Relaxed crystal structures

CaPt2Zn2 (I4/mmm), relaxed in r2SCAN:
{"group": "I4/mmm", "cell": {"a": 4.037, "c": 11.405}, "sites": [["Ca", "2a", 0, 0, 0], ["Zn", "4d", 0, 0.5, 0.25], ["Pt", "4e", 0, 0, 0.3862]]}

CaPt2Ga2 (I4/mmm), relaxed in PBE:
{"group": "I4/mmm", "cell": {"a": 4.164, "c": 11.287}, "sites": [["Ca", "2a", 0, 0, 0], ["Ga", "4d", 0, 0.5, 0.25], ["Pt", "4e", 0, 0, 0.3807]]}

YPt2Al2 (I4/mmm), relaxed in PBE:
{"group": "I4/mmm", "cell": {"a": 4.034, "c": 11.534}, "sites": [["Y", "2a", 0, 0, 0], ["Al", "4d", 0, 0.5, 0.25], ["Pt", "4e", 0, 0, 0.3821]]}

SrPt2Ge2 (I4/mmm), relaxed in PBE:
{"group": "I4/mmm", "cell": {"a": 4.481, "c": 10.298}, "sites": [["Sr", "2a", 0, 0, 0], ["Pt", "4d", 0, 0.5, 0.25], ["Ge", "4e", 0, 0, 0.367]]}

ThPt2Al2 (I4/mmm), relaxed in PBE:
{"group": "I4/mmm", "cell": {"a": 4.166, "c": 11.239}, "sites": [["Th", "2a", 0, 0, 0], ["Al", "4d", 0, 0.5, 0.25], ["Pt", "4e", 0, 0, 0.3794]]}

LuPt2Ga2 (I4/mmm), relaxed in r2SCAN:
{"group": "I4/mmm", "cell": {"a": 3.853, "c": 12.131}, "sites": [["Lu", "2a", 0, 0, 0], ["Ga", "4d", 0, 0.5, 0.25], ["Pt", "4e", 0, 0, 0.3893]]}
